Relaxed point defects in AgAlSeTe (I212121)

Each is one defect in a periodic cell, named by the atoms that it adds and removes. Nearby atoms may have rearranged, and its site needn't be the most stable one. Unless it was free, the lattice is the bulk crystal's, which may come from another functional.

As in place of one Se atom (Ag32Al32AsSe31Te32, charge -1), relaxed in r2SCAN+rVV10:
128
Lattice="0 -12.1488 -11.384 0 12.1488 -11.384 12.5684 0 -11.384" pbc="T T T"
Te 10.996 -0.084 -28.447
Al 12.565 -1.528 -26.954
Al 12.554 -7.592 -26.943
Ag 9.428 -4.557 -26.87
Al 6.29 -1.524 -26.942
Ag 9.426 1.519 -26.858
Se 11.239 -3.028 -25.604
Se 7.599 -0.004 -25.618
Se 11.252 3.05 -25.611
Al 12.555 -4.554 -24.297
Ag 9.415 -1.517 -24.33
Al 6.277 1.506 -24.289
Al 12.561 1.519 -24.297
Ag 9.428 4.566 -24.332
Te 11.005 -5.973 -22.759
Te 7.834 -3.138 -22.76
Te 4.713 0.132 -22.763
Te 10.996 0.108 -22.761
Te 7.849 2.937 -22.775
Te 11.002 6.186 -22.761
Al 9.455 -10.639 -21.258
Al 9.42 -4.555 -21.257
Ag 6.285 -7.596 -21.181
Al 3.141 -4.536 -21.25
Ag 6.231 -1.527 -21.169
Al 3.057 1.465 -21.204
Al 9.408 1.518 -21.247
Ag 6.277 4.544 -21.163
Ag 12.566 4.553 -21.173
Al 9.433 7.599 -21.232
Ag 0.06 -1.486 -21.132
Se 4.437 3.043 -19.951
Se 10.754 -9.129 -19.909
Se 8.112 -6.071 -19.926
Se 4.441 -3.055 -19.895
Se 10.732 -3.038 -19.925
As 1.719 0.001 -19.926
Se 8.089 0.004 -19.924
Se 10.73 3.033 -19.921
Se 8.106 6.076 -19.923
Se 10.754 9.12 -19.933
Ag 6.282 -4.549 -18.658
Al 3.06 -1.467 -18.656
Ag 0.073 1.478 -18.69
Ag 6.231 1.526 -18.655
Al 9.436 -7.599 -18.621
Al 9.409 -1.516 -18.609
Ag 12.566 1.525 -18.645
Al 3.141 4.534 -18.606
Al 9.416 4.556 -18.597
Ag 6.284 7.596 -18.642
Al 9.456 10.641 -18.595
Te 7.87 -9.005 -17.082
Te 4.714 -6.183 -17.08
Te 10.993 -6.184 -17.085
Te 7.859 -2.934 -17.073
Te 4.7 -0.133 -17.085
Te 10.988 -0.108 -17.086
Te 1.57 3.142 -17.062
Te 7.843 3.135 -17.087
Te 4.703 5.97 -17.081
Te 10.995 5.974 -17.091
Te 7.866 9.221 -17.084
Te 1.605 -2.942 -17.03
Al 6.291 -7.597 -15.565
Al 6.275 -1.505 -15.567
Al 12.562 -1.517 -15.556
Al 0.01 4.556 -15.561
Al 6.278 4.557 -15.561
Ag 3.141 -10.637 -15.478
Ag 3.163 -4.574 -15.461
Ag 9.428 -4.564 -15.493
Ag 3.151 1.497 -15.503
Ag 9.415 1.516 -15.496
Ag 3.142 7.586 -15.48
Se 4.981 -9.111 -14.242
Se 1.295 -6.075 -14.233
Se 7.598 -6.077 -14.231
Se 4.98 -3.03 -14.221
Se 11.253 -3.043 -14.236
Se 1.303 -0.002 -14.229
Se 7.598 -0.002 -14.23
Se 4.968 3.039 -14.231
Se 11.238 3.036 -14.245
Se 1.31 6.071 -14.23
Se 7.597 6.071 -14.232
Se 4.968 9.116 -14.231
Ag 3.163 -7.572 -12.983
Ag 3.141 -1.51 -12.964
Ag 9.425 -1.519 -12.967
Ag 3.142 4.562 -12.959
Ag 9.427 4.557 -12.953
Al 6.289 -4.551 -12.905
Al 6.29 1.524 -12.912
Al 12.564 1.531 -12.902
Al 0.01 7.593 -12.908
Al 6.278 7.591 -12.91
Ag 3.151 10.653 -12.936
Te 1.593 -9.202 -11.433
Te 4.723 -5.967 -11.383
Te 1.568 -3.144 -11.391
Te 7.859 -3.142 -11.382
Te 4.722 0.105 -11.383
Te 11.003 0.088 -11.403
Te 1.565 2.932 -11.387
Te 7.857 2.929 -11.379
Te 4.714 6.178 -11.382
Te 1.561 9.008 -11.4
Al 3.135 -4.565 -9.865
Al 3.142 1.519 -9.869
Ag 0.016 -7.636 -9.814
Ag -0.001 -1.524 -9.794
Ag 6.295 -1.519 -9.787
Se 1.819 -6.079 -8.539
Se 4.451 -3.04 -8.543
Se 1.827 0.004 -8.538
Se 8.127 0.004 -8.539
Se 4.451 3.035 -8.535
Se 1.818 6.086 -8.54
Ag -0.001 -4.552 -7.268
Ag 6.295 1.519 -7.268
Al 3.142 -1.518 -7.216
Al 3.133 4.565 -7.222
Ag 0.02 7.637 -7.239
Te 1.574 -2.931 -5.692
Te 4.713 -0.105 -5.695
Te 1.576 3.145 -5.688
Se 1.303 -0.003 -2.848

As in place of one Se atom (Ag32Al32AsSe31Te32, charge +1), relaxed in r2SCAN+rVV10:
128
Lattice="0 -12.1488 -11.384 0 12.1488 -11.384 12.5684 0 -11.384" pbc="T T T"
Te 11.012 -0.116 -28.488
Al 12.566 -7.595 -26.951
Al 6.291 -1.517 -26.955
Al 12.564 4.539 -26.975
Ag 9.428 -4.578 -26.857
Ag 9.449 1.492 -26.862
Se 11.244 -3.036 -25.619
Se 7.605 -0.004 -25.621
Se 11.267 3.035 -25.629
Al 12.56 -4.555 -24.294
Ag 9.433 -1.513 -24.341
Al 6.292 1.521 -24.297
Ag 9.44 4.554 -24.349
Al 12.566 7.602 -24.271
Te 11.003 -5.978 -22.762
Te 7.856 -3.141 -22.772
Te 11.014 0.099 -22.775
Te 7.867 2.934 -22.778
Te 11.017 6.162 -22.76
Te 4.729 0.113 -22.743
Al 9.413 -10.636 -21.258
Al 9.431 -4.554 -21.253
Al 9.439 1.514 -21.257
Al 3.149 1.569 -21.252
Al 9.425 7.583 -21.264
Ag 6.265 -7.585 -21.185
Ag 12.562 -7.618 -21.186
Al 3.15 -4.557 -21.19
Ag 6.304 -1.524 -21.168
Ag 6.316 4.581 -21.196
Ag 0.048 -1.415 -21.049
Se 10.758 9.129 -19.965
Se 10.747 -9.133 -19.899
Se 8.115 -6.085 -19.939
Se 4.493 -3.055 -19.899
Se 10.75 -3.041 -19.93
As 1.824 -0.014 -19.929
Se 8.126 0.004 -19.923
Se 10.746 3.032 -19.924
Se 4.506 3.059 -19.934
Se 8.113 6.097 -19.91
Ag 0.046 1.411 -18.822
Al 3.156 4.564 -18.657
Al 9.423 -7.585 -18.597
Ag 6.319 -4.573 -18.622
Al 3.151 -1.559 -18.577
Al 9.444 -1.516 -18.607
Ag 6.307 1.522 -18.635
Al 9.432 4.557 -18.613
Ag 6.26 7.587 -18.622
Ag 12.562 7.626 -18.625
Al 9.417 10.632 -18.62
Te 1.573 3.08 -17.179
Te 7.88 -9.022 -17.074
Te 4.722 -6.192 -17.081
Te 11.007 -6.167 -17.09
Te 7.887 -2.933 -17.071
Te 4.722 -0.101 -17.084
Te 11.007 -0.1 -17.076
Te 7.872 3.149 -17.072
Te 4.672 5.962 -17.061
Te 10.993 5.975 -17.088
Te 7.87 9.201 -17.08
Te 1.605 -2.977 -17.028
Al 6.301 -7.602 -15.563
Al 0.01 -1.537 -15.56
Al 6.299 -1.52 -15.562
Al 6.282 4.556 -15.564
Ag 3.148 -10.643 -15.464
Ag 9.453 -4.551 -15.464
Ag 3.155 1.524 -15.499
Ag 9.433 1.507 -15.481
Ag 3.142 7.619 -15.462
Ag 3.179 -4.602 -15.434
Se 1.321 0.005 -14.257
Se 4.981 -9.111 -14.235
Se 1.294 -6.079 -14.23
Se 7.616 -6.079 -14.24
Se 4.987 -3.031 -14.232
Se 11.272 -3.027 -14.213
Se 7.604 0.005 -14.231
Se 4.971 3.035 -14.237
Se 11.25 3.038 -14.239
Se 1.31 6.069 -14.238
Se 7.582 6.073 -14.226
Se 4.97 9.128 -14.228
Ag 3.172 -7.555 -12.992
Ag 3.142 -1.515 -12.972
Ag 9.431 -1.497 -12.972
Ag 3.144 4.537 -12.97
Ag 9.432 4.569 -12.962
Al 6.305 -4.553 -12.922
Al 0.014 1.511 -12.916
Al 6.288 1.52 -12.904
Al 6.275 7.6 -12.902
Ag 3.164 10.638 -12.93
Te 1.589 -9.179 -11.422
Te 4.733 -5.958 -11.394
Te 1.57 -3.135 -11.403
Te 7.869 -3.132 -11.395
Te 4.722 0.096 -11.393
Te 11.01 0.112 -11.384
Te 1.576 2.93 -11.392
Te 7.855 2.948 -11.388
Te 4.679 6.194 -11.391
Te 1.568 9.061 -11.303
Al 3.147 -4.544 -9.884
Al 3.149 1.511 -9.873
Ag 0.013 -1.521 -9.792
Ag 6.277 -1.53 -9.799
Ag 0.018 4.528 -9.779
Se 1.827 -6.069 -8.569
Se 4.459 3.038 -8.551
Se 4.46 -3.042 -8.539
Se 1.833 0.004 -8.541
Se 8.1 0.002 -8.545
Se 1.816 6.074 -8.513
Ag 0.02 -4.538 -7.275
Ag 0.013 1.523 -7.26
Ag 6.274 1.534 -7.259
Al 3.147 -1.515 -7.223
Al 3.144 4.544 -7.214
Te 1.584 -2.931 -5.691
Te 4.714 -0.101 -5.696
Te 1.586 3.131 -5.68
Al 0.016 -1.51 -4.173
Se 1.326 -0.009 -2.826
Al 0.011 1.536 -1.53

As in place of one Se atom (Ag32Al32AsSe31Te32, atomic moments summing to 0.6 μB), relaxed in r2SCAN+rVV10:
128
Lattice="0 -12.1488 -11.384 0 12.1488 -11.384 12.5684 0 -11.384" pbc="T T T"
Te 10.994 -0.121 -28.456
Al 12.562 -7.587 -26.959
Al 6.296 -1.52 -26.958
Ag 9.429 -4.563 -26.859
Ag 9.446 1.516 -26.861
Se 11.248 -3.033 -25.611
Se 7.619 -0.008 -25.635
Se 11.273 3.045 -25.625
Al 12.558 -4.559 -24.297
Ag 9.425 -1.521 -24.318
Al 6.306 1.515 -24.318
Ag 9.444 4.565 -24.328
Te 11.011 -5.98 -22.754
Te 7.844 -3.139 -22.762
Te 4.727 0.113 -22.796
Te 11.012 0.1 -22.767
Te 7.865 2.934 -22.781
Te 11.025 6.175 -22.761
Al 9.425 -10.624 -21.263
Al 9.429 -4.556 -21.254
Al 9.431 1.516 -21.254
Al 3.165 1.551 -21.271
Al 9.44 7.598 -21.259
Ag 6.256 -7.573 -21.182
Al 3.144 -4.53 -21.223
Ag 6.264 -1.509 -21.177
Ag 6.323 4.588 -21.182
Ag 0.034 -1.336 -21.027
Se 10.754 9.141 -19.959
Se 10.751 -9.144 -19.905
Se 8.123 -6.089 -19.937
Se 4.502 -3.064 -19.895
Se 10.749 -3.044 -19.926
As 1.881 0.003 -19.928
Se 8.109 0.006 -19.924
Se 10.746 3.034 -19.925
Se 4.505 3.062 -19.948
Se 8.122 6.103 -19.914
Ag 0.038 1.341 -18.792
Al 9.439 -7.598 -18.613
Ag 6.323 -4.582 -18.613
Al 3.164 -1.543 -18.586
Al 9.433 -1.516 -18.615
Ag 6.264 1.51 -18.614
Al 3.147 4.538 -18.639
Al 9.429 4.559 -18.615
Ag 6.254 7.577 -18.612
Ag 12.561 7.648 -18.628
Al 9.429 10.627 -18.61
Te 1.537 3.084 -17.172
Te 7.88 -9.011 -17.079
Te 4.718 -6.186 -17.074
Te 11.005 -6.175 -17.089
Te 7.886 -2.931 -17.065
Te 10.994 -0.099 -17.08
Te 7.86 3.148 -17.083
Te 4.669 5.956 -17.063
Te 10.994 5.984 -17.096
Te 7.864 9.201 -17.088
Te 1.614 -2.968 -17.031
Te 4.71 -0.108 -17.042
Al 6.301 -7.597 -15.567
Al 0.015 -1.536 -15.559
Al 0.015 4.541 -15.591
Al 6.283 4.561 -15.565
Ag 3.147 -10.641 -15.47
Ag 9.453 -4.561 -15.469
Al 6.31 -1.513 -15.548
Ag 9.422 1.523 -15.483
Ag 3.13 1.565 -15.494
Ag 3.14 7.617 -15.46
Ag 3.182 -4.591 -15.428
Se 4.988 -9.114 -14.247
Se 1.295 -6.077 -14.236
Se 7.615 -6.078 -14.239
Se 4.989 -3.024 -14.22
Se 11.277 -3.034 -14.226
Se 1.325 0.003 -14.246
Se 7.62 0.002 -14.215
Se 4.975 3.045 -14.229
Se 11.252 3.045 -14.247
Se 1.317 6.071 -14.235
Se 7.594 6.071 -14.228
Se 4.977 9.123 -14.234
Ag 3.17 -7.562 -12.99
Al 6.301 -4.555 -12.923
Ag 3.146 -1.509 -12.941
Ag 9.44 -1.525 -12.94
Al 0.008 1.511 -12.92
Al 6.292 1.522 -12.911
Ag 3.145 4.548 -12.946
Ag 9.436 4.556 -12.937
Al 0.018 7.608 -12.893
Al 6.283 7.597 -12.913
Ag 3.131 10.6 -12.924
Te 1.591 -9.182 -11.43
Te 4.735 -5.967 -11.398
Te 1.57 -3.144 -11.399
Te 7.858 -3.14 -11.387
Te 4.731 0.103 -11.381
Te 11.004 0.124 -11.402
Te 1.569 2.931 -11.387
Te 7.84 2.951 -11.378
Te 4.692 6.204 -11.391
Te 1.525 9.068 -11.3
Al 3.148 -4.559 -9.884
Al 3.151 1.52 -9.871
Ag 0.001 -7.639 -9.786
Ag 0.018 -1.526 -9.788
Ag 6.295 -1.518 -9.779
Ag 0.021 4.548 -9.768
Se 1.835 -6.078 -8.559
Se 4.463 -3.045 -8.549
Se 1.84 0.004 -8.544
Se 8.124 0.005 -8.544
Se 4.462 3.036 -8.538
Se 1.83 6.092 -8.524
Ag 0.023 -4.551 -7.26
Ag 6.298 1.519 -7.254
Al 3.153 -1.52 -7.231
Ag 0.015 1.521 -7.247
Al 3.145 4.559 -7.222
Te 1.586 -2.927 -5.695
Te 4.716 -0.103 -5.701
Te 1.587 3.141 -5.687
Al 0.008 -1.509 -4.181
Se 1.323 -0.008 -2.841
Al 0.012 1.539 -1.542
